Relaxed point defects in NdHfSbO6 (P312)

Each is one defect in a periodic cell, named by the atoms that it adds and removes. Nearby atoms may have rearranged, and its site needn't be the most stable one. Unless it was free, the lattice is the bulk crystal's, which may come from another functional.

O in place of one Nd atom (Hf8Nd7O49Sb8, charge -1), loosely relaxed in r2SCAN:
72
Lattice="0 0 10.0871 5.3777 9.3145 0 -5.3777 9.3145 0" pbc="T T T"
Nd -0.275 9.424 0.036
O 4.045 10.927 1.01
O -0.82 4.648 1.321
O -2.949 9.385 1.329
O 1.671 6.149 1.395
O -0.885 7.549 1.409
O -3.571 12.229 1.383
O -1.015 16.733 1.423
O 1.745 9.273 1.453
O -0.963 11.166 1.478
O 1.687 12.246 1.479
O -0.622 14.027 1.487
O 1.699 15.657 1.524
Hf -0.004 3.015 2.281
Sb -0.02 6.109 2.43
Hf 2.684 7.653 2.406
Hf -2.661 7.822 2.523
Sb 2.519 10.759 2.477
Sb -2.629 10.877 2.537
Sb 0.021 15.582 2.582
Hf 0.004 12.502 2.701
O -4.412 10.864 3.436
O 3.678 12.042 3.426
O 0.598 4.523 3.503
O 3.329 9.302 3.549
O -1.624 6.318 3.588
O -4.452 7.721 3.606
O 0.983 7.338 3.653
O -1.853 9.399 3.701
O 0.989 10.956 3.705
O -1.836 12.327 3.663
O 0.818 14.107 3.704
O -1.649 15.634 3.7
Nd -2.508 4.667 5.02
Nd 2.474 4.779 5.032
Nd 5.263 9.37 5.032
Nd 0.091 9.143 5.055
O -0.504 4.778 6.42
O -1.049 10.869 6.351
O -3.616 12.237 6.358
O 1.767 12.281 6.359
O -0.839 14.05 6.4
O 1.677 15.538 6.359
O -0.919 7.546 6.471
O -3.537 9.311 6.451
O 4.364 11.061 6.537
O 1.744 6.52 6.568
O -0.883 17.009 6.624
O 2.146 9.41 6.65
Hf -0.064 12.373 7.363
Hf -2.741 7.707 7.542
Sb -2.725 10.82 7.47
Sb 0.01 15.467 7.527
Sb 0.056 6.265 7.639
Sb 2.689 11.054 7.597
Hf 0.088 3.148 7.66
Hf 2.746 7.792 7.788
O -1.951 9.327 8.526
O -1.782 3.151 8.618
O 0.988 11.045 8.595
O -4.228 11.144 8.646
O -1.698 12.151 8.568
O 0.616 13.885 8.578
O 0.87 4.783 8.676
O -1.625 6.3 8.658
O 0.925 7.689 8.746
O -1.634 15.591 8.683
O 1.121 16.522 8.72
O 3.295 9.653 9.077
Nd 2.459 14.123 10.039
O 4.378 9.898 10.06
Nd -2.488 13.837 10.073

O in place of one Nd atom (Hf8Nd7O49Sb8, charge -3), loosely relaxed in r2SCAN:
72
Lattice="0 0 10.0871 5.3777 9.3145 0 -5.3777 9.3145 0" pbc="T T T"
Nd -2.539 13.951 0.01
O -0.789 4.751 1.397
O 1.687 6.289 1.399
O -0.866 7.664 1.391
O -3.229 9.443 1.405
O 4.233 11.138 1.4
O -0.979 16.666 1.415
O 1.895 9.36 1.537
O -0.971 11.051 1.48
O 1.702 12.22 1.473
O -3.557 12.342 1.481
O -0.626 13.952 1.476
O 1.724 15.588 1.489
Hf -0.021 3.082 2.414
Hf -2.692 7.846 2.409
Sb 0.011 6.233 2.46
Hf 2.776 7.74 2.458
Sb -2.666 10.901 2.541
Sb 2.709 10.867 2.559
Sb 0.035 15.502 2.566
Hf 0.028 12.408 2.68
O 0.627 4.719 3.601
O -1.603 6.46 3.603
O 1.014 7.505 3.63
O 3.493 9.35 3.6
O -4.366 10.988 3.588
O 0.953 16.949 3.592
O -1.933 9.395 3.674
O 1.058 10.929 3.701
O -1.772 12.279 3.687
O 3.636 12.254 3.687
O 0.819 14.044 3.682
O -1.641 15.602 3.69
Nd -2.496 4.798 5.02
Nd -0.002 9.148 5.036
Nd -5.342 9.314 5.05
Nd 2.521 4.742 5.052
O 1.763 12.325 6.311
O -0.754 14.087 6.316
O -1.051 10.925 6.378
O -3.627 12.219 6.423
O 1.683 15.651 6.393
O -0.582 4.683 6.474
O 1.689 6.395 6.539
O -0.95 7.5 6.486
O -3.442 9.328 6.525
O 2.012 9.393 6.461
O -0.924 16.964 6.493
O 4.379 10.918 6.575
Hf -0.068 12.467 7.338
Sb 2.625 11.003 7.471
Sb 0.004 15.527 7.509
Sb 0.04 6.19 7.622
Sb -2.676 10.845 7.561
Hf 0.063 3.056 7.702
Hf -2.711 7.734 7.676
Hf 2.737 7.851 7.735
O 0.937 11.131 8.53
O 0.691 13.956 8.547
O -1.692 15.459 8.535
O -1.843 9.365 8.617
O -1.7 12.267 8.57
O 3.553 12.362 8.579
O 0.791 4.71 8.722
O -1.645 6.244 8.682
O 0.905 7.602 8.713
O -4.205 11.111 8.715
O 1.04 16.65 8.707
O 2.741 9.622 8.966
O 3.944 8.757 9.092
Nd 0.111 9.471 10.062
Nd 2.542 13.95 10.077

O in place of one Nd atom (Hf8Nd7O49Sb8, charge -5), loosely relaxed in r2SCAN:
72
Lattice="0 0 10.0871 5.3777 9.3145 0 -5.3777 9.3145 0" pbc="T T T"
O -2.197 7.488 0.001
Nd -0.009 9.241 0.01
O -0.697 4.891 1.438
O -3.469 9.496 1.377
O -1.081 10.98 1.447
O 4.182 11.301 1.391
O 1.643 12.282 1.449
O -1.074 16.703 1.418
O 1.741 3.065 1.496
O 1.644 6.405 1.489
O 1.923 9.426 1.513
O -0.87 13.956 1.49
O 1.567 15.395 1.461
O -0.633 7.97 1.858
Hf -2.717 7.777 1.987
Hf -0.08 3.174 2.5
Sb -2.792 10.871 2.523
Hf -0.068 12.382 2.549
Sb -0.063 15.484 2.536
Hf 2.753 7.847 2.551
Sb 2.667 10.95 2.558
Sb 0.038 6.319 2.663
O 0.956 16.906 3.45
O 0.905 1.732 3.617
O -1.721 6.4 3.551
O -2.184 9.366 3.647
O 3.54 9.465 3.595
O 0.708 4.759 3.664
O 0.982 10.951 3.655
O -1.829 12.207 3.665
O 3.522 12.399 3.667
O 0.624 13.992 3.693
O -1.66 15.671 3.733
O 1.083 7.552 3.834
Nd 2.661 4.663 5.041
Nd -5.131 9.189 5.036
Nd -0.238 9.243 4.99
Nd -2.74 4.889 5.083
O -0.622 4.602 6.25
O -3.654 12.219 6.343
O 1.616 6.319 6.412
O 1.776 9.379 6.403
O -1.054 11.092 6.384
O 1.757 12.303 6.422
O -0.732 14.111 6.411
O 1.57 15.821 6.439
O -1.021 7.6 6.529
O 4.345 7.672 6.456
O 4.323 10.836 6.478
O -3.401 9.339 6.633
Sb -0.067 6.121 7.419
Hf -0.044 3.003 7.533
Sb 2.602 10.845 7.515
Sb -2.689 10.938 7.544
Hf -0.008 12.496 7.529
Sb -0.048 15.613 7.548
Hf 2.596 7.8 7.563
Hf -2.705 7.777 8.092
O -1.822 5.881 8.243
O 0.666 4.683 8.586
O 3.602 6.283 8.574
O 0.804 7.472 8.639
O -1.788 9.576 8.618
O 0.936 11.062 8.626
O 3.548 12.251 8.566
O -1.773 12.407 8.585
O 0.702 14.073 8.631
O 3.058 9.358 8.68
O -4.255 11.193 8.657
O 0.81 16.874 8.705
Nd -2.641 4.7 10.071
Nd 2.598 4.724 10.082

O in place of one Nd atom (Hf8Nd7O49Sb8, charge +2, atomic moments summing to 2.5 μB), loosely relaxed in r2SCAN:
72
Lattice="0 0 10.0871 5.3777 9.3145 0 -5.3777 9.3145 0" pbc="T T T"
Nd 0.02 9.421 0.006
O -4.305 8.964 0.141
O -3.224 9.176 1.052
O -0.798 4.715 1.333
O 4.124 11.119 1.314
O -3.643 12.206 1.337
O 1.716 6.259 1.394
O -0.874 7.589 1.431
O -1.093 11.043 1.444
O 1.603 12.213 1.436
O -0.92 16.797 1.384
O 1.825 9.321 1.507
O -0.729 14.037 1.502
O 1.665 15.556 1.491
Hf -0.104 3.029 2.323
Sb 0.02 6.139 2.434
Hf -2.63 7.645 2.524
Hf 2.643 7.737 2.515
Sb 2.621 10.848 2.49
Sb -2.721 10.955 2.545
Hf -0.038 12.411 2.648
Sb 0.03 15.472 2.631
O 0.637 4.623 3.53
O 3.438 9.335 3.541
O -2.063 9.369 3.481
O -4.444 10.883 3.456
O -1.623 6.306 3.615
O 0.972 7.43 3.649
O 3.592 12.218 3.619
O 0.933 16.945 3.582
O 0.996 10.948 3.662
O -1.853 12.299 3.661
O 0.766 14.001 3.72
O -1.641 15.67 3.671
Nd -2.568 4.579 5.009
Nd 2.467 4.774 4.999
Nd 0.085 9.215 5.029
Nd 5.339 9.333 5.025
O -0.991 10.966 6.329
O -0.813 13.992 6.303
O -0.649 4.748 6.45
O 1.938 9.4 6.445
O -3.669 12.218 6.366
O 1.793 12.269 6.428
O 1.634 6.416 6.524
O -0.956 7.584 6.504
O 4.411 7.674 6.536
O -3.495 9.356 6.53
O 4.38 10.956 6.534
O 1.558 15.818 6.659
Sb -2.635 10.892 7.413
Hf 0.005 12.408 7.432
Sb -0.183 15.433 7.403
Hf -0.016 3.15 7.547
Sb 0.022 6.213 7.645
Hf -2.58 7.805 7.632
Sb 2.673 10.89 7.593
Hf 2.655 7.87 7.71
O -1.775 12.28 8.529
O -1.842 9.464 8.557
O 0.982 11.108 8.649
O 3.593 12.347 8.58
O 0.626 14.07 8.577
O 0.789 4.695 8.676
O -1.679 6.286 8.682
O 0.879 7.614 8.735
O -4.213 11.089 8.708
O -1.646 15.662 8.682
O 3.19 9.445 8.755
O -4.06 7.996 9.385
Nd -2.611 13.917 10.079
Nd 2.58 13.858 10.086

O in place of one Nd atom (Hf8Nd7O49Sb8, charge -2, atomic moments summing to 0.9 μB), loosely relaxed in r2SCAN:
72
Lattice="0 0 10.0871 5.3777 9.3145 0 -5.3777 9.3145 0" pbc="T T T"
Nd -0.119 9.446 0.038
Nd -2.589 13.864 0.027
Nd 2.57 13.982 0.008
O -0.787 4.719 1.405
O 1.678 6.25 1.405
O -0.876 7.615 1.395
O -3.117 9.442 1.375
O 4.216 11.109 1.39
O -1.003 16.749 1.379
O 1.858 9.379 1.453
O -0.988 11.123 1.487
O -3.579 12.315 1.508
O 1.694 12.273 1.483
O -0.675 13.996 1.477
O 1.7 15.616 1.473
Hf -0.047 3.046 2.433
Hf -2.69 7.837 2.436
Hf 2.722 7.755 2.412
Sb 0.007 6.194 2.475
Sb 2.663 10.872 2.526
Sb 0.004 15.552 2.531
Sb -2.66 10.901 2.574
Hf 0.02 12.466 2.695
O 0.624 4.689 3.62
O -1.621 6.425 3.6
O 0.986 7.504 3.62
O 3.411 9.352 3.585
O -4.378 10.936 3.585
O 0.931 16.99 3.564
O -1.902 9.395 3.683
O 1.025 10.944 3.68
O 3.612 12.226 3.682
O -1.783 12.297 3.707
O 0.786 14.102 3.679
O -1.649 15.661 3.67
Nd -2.518 4.769 5.005
Nd 2.546 4.755 5.024
Nd 0.026 9.173 5.036
Nd 5.341 9.301 5.024
O 1.75 12.295 6.311
O -1.052 10.903 6.396
O -3.606 12.262 6.428
O -0.77 14.028 6.38
O 1.662 15.615 6.395
O -0.605 4.736 6.48
O 1.681 6.442 6.535
O -0.955 7.547 6.487
O -3.509 9.343 6.518
O 2.105 9.374 6.524
O -0.921 16.926 6.532
O 4.404 10.952 6.563
Hf -0.048 12.4 7.393
Sb -2.7 10.848 7.538
Sb 2.663 11.02 7.453
Sb 0.01 15.467 7.535
Sb 0.012 6.241 7.631
Hf -2.75 7.736 7.633
Hf 0.073 3.112 7.68
Hf 2.732 7.747 7.719
O -1.914 9.356 8.6
O 1.026 11.008 8.552
O -1.667 12.19 8.621
O 3.562 12.352 8.584
O 0.701 13.909 8.581
O -1.693 15.47 8.598
O 0.785 4.761 8.712
O -1.655 6.295 8.693
O 0.918 7.652 8.718
O -4.207 11.169 8.719
O 1.031 16.621 8.713
O 4.344 8.886 8.921
O 3.116 9.505 8.965

O in place of one Nd atom (Hf8Nd7O49Sb8, charge -4, atomic moments summing to 0.9 μB), loosely relaxed in r2SCAN:
72
Lattice="0 0 10.0871 5.3777 9.3145 0 -5.3777 9.3145 0" pbc="T T T"
O -2.279 8.016 0.003
Nd 2.7 13.681 0.05
O -3.536 9.462 1.435
O -1.155 11.029 1.446
O 4.049 11.383 1.354
O 1.704 15.418 1.422
O -0.995 16.712 1.372
O 1.669 3.024 1.505
O -0.75 4.833 1.479
O 1.714 6.26 1.513
O 1.895 9.385 1.498
O 1.522 12.186 1.467
O -0.801 13.95 1.476
O -0.616 7.777 1.661
Hf -2.669 7.792 2.106
Hf -0.132 3.124 2.537
Hf 2.781 7.792 2.453
Sb -2.832 10.878 2.547
Sb 0.017 15.484 2.476
Sb 0.067 6.245 2.638
Sb 2.599 10.904 2.58
Hf -0.132 12.38 2.654
O -4.355 7.551 3.473
O 0.86 1.649 3.617
O -1.648 6.469 3.607
O -2.064 9.364 3.575
O 3.513 9.427 3.562
O 0.646 4.698 3.713
O 0.921 10.897 3.675
O -1.922 12.268 3.67
O 3.468 12.348 3.691
O 0.671 13.997 3.663
O -1.574 15.711 3.692
O 1.119 7.496 3.782
Nd 2.648 4.838 5.044
Nd -5.265 9.128 5.024
Nd -0.192 9.126 5.036
Nd -2.721 4.917 5.061
O 1.721 3.008 6.284
O -1.022 11.114 6.265
O -0.759 4.692 6.426
O 1.806 9.342 6.398
O 4.356 10.846 6.442
O 1.8 12.294 6.372
O -0.692 14.128 6.384
O 1.538 6.353 6.494
O 4.328 7.611 6.479
O -3.422 9.379 6.519
O 1.628 15.791 6.51
O -1.076 7.559 6.598
Sb -2.67 10.994 7.401
Hf 0.025 12.491 7.438
Hf -0.022 3.024 7.513
Sb 2.632 10.83 7.461
Sb -0.107 6.162 7.595
Hf 2.606 7.775 7.642
Sb -0.029 15.584 7.59
Hf -2.756 7.874 7.992
O -1.747 9.641 8.453
O 3.576 12.228 8.53
O -1.736 12.406 8.492
O 0.979 11.088 8.585
O -4.198 11.204 8.584
O 0.732 14.033 8.628
O -1.766 15.556 8.608
O 0.666 4.674 8.65
O -1.775 6.118 8.669
O 0.811 7.54 8.724
O 3.11 9.38 8.658
O 0.799 16.911 8.695
Nd 2.649 4.588 10.074
Nd -0.039 9.395 10.08

O in place of one Hf atom (Hf7Nd8O49Sb8, charge +2, atomic moments summing to 1.6 μB), loosely relaxed in r2SCAN:
72
Lattice="0 0 10.0871 5.3777 9.3145 0 -5.3777 9.3145 0" pbc="T T T"
O 1.959 9.409 1.307
O -1.019 2.059 1.351
O 1.634 6.328 1.404
O -0.945 7.307 1.433
O -3.314 9.352 1.44
O -0.976 10.97 1.436
O 1.736 12.313 1.363
O -0.756 14.097 1.432
O 1.632 15.703 1.424
O -0.919 16.955 1.399
O -0.85 4.323 1.499
O -3.545 12.248 1.499
O -0.619 3.159 2.173
Hf 2.681 7.771 2.439
Sb 2.58 10.886 2.414
Hf -0.017 12.51 2.485
Sb -0.011 15.586 2.543
Hf -2.652 7.697 2.609
Sb -2.597 10.822 2.56
Sb 0.09 6.156 2.682
O -1.696 2.97 3.423
O 3.436 9.467 3.46
O 0.901 4.714 3.589
O 3.713 6.44 3.628
O 0.951 7.676 3.61
O -1.866 9.322 3.634
O 1.089 11.113 3.642
O -1.705 12.221 3.633
O 0.724 14.074 3.613
O 0.956 16.928 3.649
O -1.641 6.207 3.665
O -4.148 10.817 3.839
Nd 2.664 4.631 5.041
Nd 5.177 9.25 5.093
Nd 0.092 9.389 5.088
Nd 2.632 13.921 5.103
O -0.898 7.639 6.439
O 2.082 9.336 6.444
O 1.662 15.583 6.44
O 1.716 2.972 6.518
O -0.759 4.744 6.477
O 1.678 6.322 6.498
O -3.539 9.386 6.46
O -1.1 10.942 6.479
O 4.311 11.042 6.464
O 1.702 12.163 6.476
O -0.719 13.954 6.468
O -0.933 16.836 6.477
Hf -2.689 7.77 7.437
Sb -0.005 15.445 7.533
Hf -0.052 3.139 7.597
Sb 0.002 6.231 7.551
Hf 2.702 7.753 7.617
Sb 2.687 10.846 7.615
Sb -2.769 10.872 7.567
Hf -0.046 12.329 7.591
O -1.663 6.391 8.632
O 0.981 16.785 8.641
O 0.978 1.697 8.713
O 0.666 4.746 8.711
O 0.94 7.597 8.672
O -2.081 9.343 8.656
O 3.51 9.368 8.683
O 0.978 10.855 8.652
O -1.801 12.208 8.696
O 3.543 12.29 8.67
O 0.684 13.961 8.669
O -1.626 15.624 8.681
Nd 2.688 4.713 10.036
Nd -5.182 9.143 9.992
Nd 2.566 14.104 9.98
Nd -0.131 9.212 10.069

O in place of one Hf atom (Hf7Nd8O49Sb8, charge -2), loosely relaxed in r2SCAN:
72
Lattice="0 0 10.0871 5.3777 9.3145 0 -5.3777 9.3145 0" pbc="T T T"
Nd 2.61 4.758 0.031
Nd -2.593 4.548 0.087
Nd 0.229 9.272 0.062
O -3.31 12.262 1.116
O -0.844 4.942 1.345
O -3.452 9.335 1.257
O 1.662 6.491 1.388
O -0.908 10.876 1.381
O -0.719 14.012 1.407
O 1.659 15.611 1.405
O -0.925 16.911 1.439
O -0.884 7.713 1.459
O 2.194 9.473 1.487
O 1.802 12.198 1.512
O -0.886 1.618 1.727
Sb -2.703 10.903 2.26
Hf -2.679 7.77 2.408
Sb 0.012 6.172 2.529
Hf -0.006 12.383 2.505
Sb -0.002 15.506 2.503
O 0.004 2.439 2.552
Hf 2.686 7.788 2.62
Sb 2.701 10.925 2.793
O 0.891 1.579 3.338
O -1.796 12.178 3.53
O -1.651 6.463 3.645
O 0.899 7.72 3.59
O -2.184 9.448 3.551
O 0.895 10.876 3.642
O 0.679 14.005 3.618
O -1.644 15.644 3.628
O 0.95 16.873 3.598
O 0.905 4.944 3.682
O 3.457 9.354 3.783
O 3.278 12.29 3.94
Nd -2.73 13.879 4.945
Nd -2.681 4.784 5.01
Nd -0.227 9.282 4.983
Nd -5.273 9.238 5.062
O -3.648 12.157 6.418
O -0.759 4.65 6.48
O 1.646 6.269 6.455
O -0.952 7.531 6.484
O -3.291 9.359 6.464
O 1.833 9.383 6.461
O 4.341 10.871 6.488
O -1.006 11.052 6.457
O 1.786 12.325 6.528
O -0.695 14.094 6.457
O 1.634 15.769 6.494
O -0.936 16.963 6.456
Hf -0.005 3.027 7.53
Hf 2.634 7.754 7.467
Sb 2.644 10.86 7.536
Sb -0.015 6.141 7.554
Sb -2.638 10.879 7.59
Hf 0.009 12.497 7.579
Sb -0.001 15.578 7.582
Hf -2.652 7.779 7.678
O 0.712 4.643 8.627
O 0.931 7.511 8.648
O -4.339 10.9 8.624
O -1.779 12.334 8.612
O -1.66 15.72 8.639
O -1.668 6.275 8.666
O 3.283 9.335 8.667
O -1.838 9.399 8.674
O 1.019 11.04 8.684
O 3.675 12.117 8.709
O 0.735 14.098 8.682
O 0.912 16.987 8.692
Nd 5.268 9.313 10.069

O in place of one Hf atom (Hf7Nd8O49Sb8, charge -4), loosely relaxed in r2SCAN:
72
Lattice="0 0 10.0871 5.3777 9.3145 0 -5.3777 9.3145 0" pbc="T T T"
Nd -2.441 4.378 0.14
Nd 2.539 4.641 0.118
Nd 0.167 9.369 0.118
Nd 5.257 9.485 0.078
O -1.214 2.202 0.383
O -0.705 4.943 1.341
O -3.41 12.245 1.323
O 1.73 6.466 1.42
O -0.836 7.693 1.445
O -3.464 9.342 1.376
O 1.71 15.549 1.427
O 2.136 9.453 1.501
O -1.008 10.901 1.475
O 1.731 12.19 1.532
O -0.761 14.007 1.457
O -0.875 16.936 1.475
O -0.903 1.688 1.751
Hf -2.635 7.76 2.399
Sb 0.068 6.177 2.55
Sb -2.828 10.893 2.52
Sb 0.04 15.496 2.511
Hf 2.732 7.809 2.613
Hf -0.05 12.361 2.554
Sb 2.733 10.954 2.767
O -1.606 6.428 3.643
O 0.94 7.719 3.602
O -1.985 9.343 3.56
O 0.683 13.996 3.65
O 1.027 16.82 3.623
O 0.951 4.972 3.724
O -4.281 10.793 3.742
O 0.94 10.89 3.667
O -1.753 12.178 3.675
O -1.597 15.676 3.654
O 3.465 9.384 3.765
O 3.335 12.352 3.884
Nd -2.672 4.798 5.01
Nd -5.221 9.287 5.008
Nd -0.164 9.276 5.01
Nd -2.7 13.921 4.983
O -0.677 4.724 6.419
O 1.88 9.342 6.44
O 4.368 10.892 6.433
O 1.687 12.255 6.405
O 1.667 6.315 6.502
O -0.959 7.567 6.526
O -3.294 9.345 6.527
O -0.997 11.016 6.508
O -3.576 12.216 6.457
O -0.708 14.09 6.525
O -0.927 16.912 6.528
O 1.65 15.725 6.566
Sb 2.646 10.866 7.446
Hf 0.009 3.069 7.461
Sb -0.002 6.187 7.583
Hf 2.683 7.757 7.557
Sb -2.636 10.875 7.612
Hf 0.021 12.49 7.601
Hf -2.674 7.764 7.743
Sb 0.005 15.566 7.668
O 3.554 12.344 8.377
O 0.703 4.656 8.632
O 3.345 9.398 8.617
O -4.341 10.969 8.614
O -1.649 6.27 8.698
O 0.93 7.564 8.693
O -1.867 9.399 8.736
O 1.057 11.028 8.662
O -1.75 12.292 8.676
O 0.763 14.059 8.719
O -1.676 15.674 8.725
O 0.907 16.989 8.748

O in place of one Hf atom (Hf7Nd8O49Sb8, charge +3, atomic moments summing to 2.5 μB), loosely relaxed in r2SCAN:
72
Lattice="0 0 10.0871 5.3777 9.3145 0 -5.3777 9.3145 0" pbc="T T T"
O 1.962 9.379 1.317
O 1.749 12.306 1.334
O -1.003 2.085 1.391
O -0.995 7.308 1.409
O 4.397 7.615 1.403
O -3.338 9.323 1.395
O -0.939 10.896 1.443
O -0.768 14.092 1.385
O 1.606 15.687 1.424
O -3.498 12.257 1.457
O -0.826 4.365 1.582
O 1.6 6.172 1.579
O -0.62 3.168 2.252
Sb 2.568 10.877 2.41
Hf -0.022 12.499 2.397
Hf 2.666 7.772 2.505
Sb -2.61 10.795 2.489
Sb -0.046 15.563 2.527
Hf -2.723 7.71 2.594
Sb -0.01 6.22 2.706
O 3.659 12.283 3.444
O 3.401 9.461 3.493
O -1.809 12.302 3.492
O 3.692 6.414 3.647
O 0.886 7.707 3.61
O -1.905 9.336 3.631
O 1.073 11.146 3.627
O 0.659 14.044 3.604
O 0.907 16.916 3.632
O -1.704 6.218 3.681
O 0.727 4.762 3.848
O -4.149 10.738 3.762
Nd 5.208 9.263 5.107
Nd 0.087 9.454 5.101
Nd -2.531 13.925 5.135
Nd 2.552 13.898 5.118
O -0.731 4.748 6.411
O -0.842 7.668 6.435
O 2.076 9.327 6.447
O 4.307 11.039 6.449
O 1.691 15.605 6.434
O 1.724 6.293 6.478
O -3.512 9.399 6.455
O -1.101 11.027 6.456
O 1.691 12.141 6.477
O -3.649 12.297 6.505
O -0.644 13.967 6.488
O -0.894 16.83 6.478
Hf -2.646 7.789 7.417
Sb 0.033 6.225 7.515
Hf -0.048 3.132 7.57
Hf 2.733 7.745 7.591
Sb 2.694 10.84 7.61
Sb -2.758 10.888 7.565
Sb 0.05 15.47 7.56
Hf -0.02 12.334 7.655
O -1.627 6.397 8.598
O -2.03 9.367 8.629
O 3.547 12.299 8.65
O 0.651 4.731 8.685
O 1.002 7.535 8.688
O 3.512 9.368 8.673
O 0.99 10.839 8.66
O -4.398 11.007 8.696
O -1.801 12.235 8.702
O 0.735 13.975 8.684
O -1.579 15.642 8.688
O 1.043 16.8 8.654
Nd 2.67 4.74 9.993
Nd -2.747 4.814 9.973
Nd -5.218 9.119 9.97
Nd -0.113 9.18 10.038

O in place of one Hf atom (Hf7Nd8O49Sb8, charge +1, atomic moments summing to 2.5 μB), loosely relaxed in r2SCAN:
72
Lattice="0 0 10.0871 5.3777 9.3145 0 -5.3777 9.3145 0" pbc="T T T"
Nd 0.033 9.309 0
O -1.063 2.109 1.308
O -0.771 4.419 1.339
O 1.664 6.383 1.355
O -0.918 7.423 1.377
O -3.396 9.359 1.402
O 2.103 9.482 1.387
O -1.006 10.974 1.414
O -3.478 12.293 1.431
O 1.643 15.635 1.423
O -0.906 16.911 1.423
O 1.724 12.282 1.459
O -0.731 14.046 1.45
O -0.464 3.193 1.978
Hf -2.672 7.716 2.497
Hf 2.71 7.802 2.492
Sb -2.655 10.849 2.498
Sb 0.087 6.163 2.551
Sb 2.658 10.949 2.617
Hf -0.019 12.448 2.559
Sb -0.002 15.533 2.561
O 0.915 4.734 3.519
O -1.612 6.236 3.565
O 0.939 7.64 3.574
O -1.974 9.341 3.608
O 3.494 9.414 3.56
O 0.964 10.941 3.627
O -1.744 12.187 3.649
O -1.667 15.705 3.633
O 0.981 16.886 3.635
O -4.22 10.841 3.745
O 0.701 14.035 3.661
O 3.477 12.242 3.761
Nd 2.656 4.608 5.039
Nd -2.659 4.662 5.064
Nd 5.294 9.248 5.112
Nd -0.023 9.295 5.069
O -0.698 4.689 6.468
O 1.644 6.323 6.475
O -0.957 7.548 6.46
O -3.452 9.352 6.494
O 1.97 9.374 6.45
O -1.061 10.949 6.471
O 4.353 10.959 6.509
O -3.63 12.228 6.504
O 1.737 12.244 6.48
O -0.76 14.017 6.464
O 1.625 15.639 6.488
O -0.968 16.885 6.469
Hf -0.039 12.386 7.527
Sb -0.034 15.51 7.548
Hf -0.006 3.095 7.598
Sb -0.013 6.184 7.578
Hf -2.689 7.743 7.568
Hf 2.647 7.768 7.567
Sb -2.712 10.844 7.592
Sb 2.678 10.871 7.573
O 0.729 4.712 8.692
O -1.689 6.278 8.661
O 0.899 7.594 8.658
O -1.959 9.344 8.681
O 3.403 9.37 8.678
O -4.358 10.966 8.713
O 1.008 10.975 8.665
O -1.772 12.222 8.679
O 3.586 12.263 8.66
O 0.624 14.006 8.672
O -1.664 15.682 8.672
O 0.917 16.872 8.681
Nd -2.636 14.031 10.045
Nd 2.501 13.951 10.005
Nd 0.032 18.54 10.03

O in place of one Hf atom (Hf7Nd8O49Sb8, charge -1, atomic moments summing to 0.9 μB), loosely relaxed in r2SCAN:
72
Lattice="0 0 10.0871 5.3777 9.3145 0 -5.3777 9.3145 0" pbc="T T T"
Nd 2.625 4.776 0.016
Nd 0.207 9.267 0.036
Nd -2.597 4.564 0.075
O -3.437 12.254 1.186
O -3.468 9.356 1.291
O -0.853 4.938 1.351
O 1.662 6.486 1.382
O -0.935 10.918 1.365
O -0.729 14.013 1.419
O 1.652 15.624 1.406
O -0.927 16.902 1.437
O -0.891 7.725 1.466
O 2.211 9.47 1.46
O 1.801 12.196 1.512
O -0.844 1.662 1.7
Sb -2.688 10.892 2.286
Hf -2.685 7.765 2.42
O 0.001 2.481 2.541
Sb 0.006 6.174 2.522
Hf -0.003 12.406 2.512
Sb 0 15.512 2.513
Hf 2.689 7.776 2.615
Sb 2.687 10.903 2.758
O 0.846 1.637 3.354
O -1.8 12.185 3.527
O 0.898 7.73 3.575
O -2.201 9.457 3.576
O 0.709 14.008 3.616
O -1.644 15.641 3.632
O 0.943 16.881 3.605
O 0.89 4.944 3.68
O -1.654 6.468 3.654
O 3.471 9.368 3.749
O 0.929 10.918 3.667
O 3.419 12.271 3.861
Nd 2.625 4.571 4.964
Nd -2.662 4.792 5.029
Nd -0.208 9.271 5.007
Nd -5.283 9.221 5.093
O -3.651 12.148 6.424
O -0.749 4.646 6.482
O 1.648 6.272 6.457
O -0.947 7.524 6.479
O -3.296 9.349 6.468
O 1.842 9.38 6.454
O 4.341 10.88 6.484
O -1.013 11.042 6.46
O 1.785 12.317 6.501
O -0.712 14.082 6.456
O 1.641 15.742 6.488
O -0.932 16.951 6.46
Hf -0.003 3.023 7.55
Hf 2.636 7.755 7.471
Sb 2.645 10.863 7.533
Sb -0.008 6.138 7.558
Sb -2.644 10.871 7.594
Hf 0.003 12.484 7.571
Sb -0.002 15.555 7.576
Hf -2.648 7.766 7.666
O 0.727 4.644 8.634
O 0.934 7.515 8.65
O -4.342 10.89 8.634
O -1.782 12.319 8.633
O -1.658 15.718 8.646
O -1.66 6.273 8.665
O 3.294 9.339 8.659
O -1.844 9.386 8.675
O 1.018 11.035 8.673
O 3.664 12.128 8.705
O 0.728 14.082 8.681
O 0.92 16.962 8.682
Nd 5.275 9.256 10.039
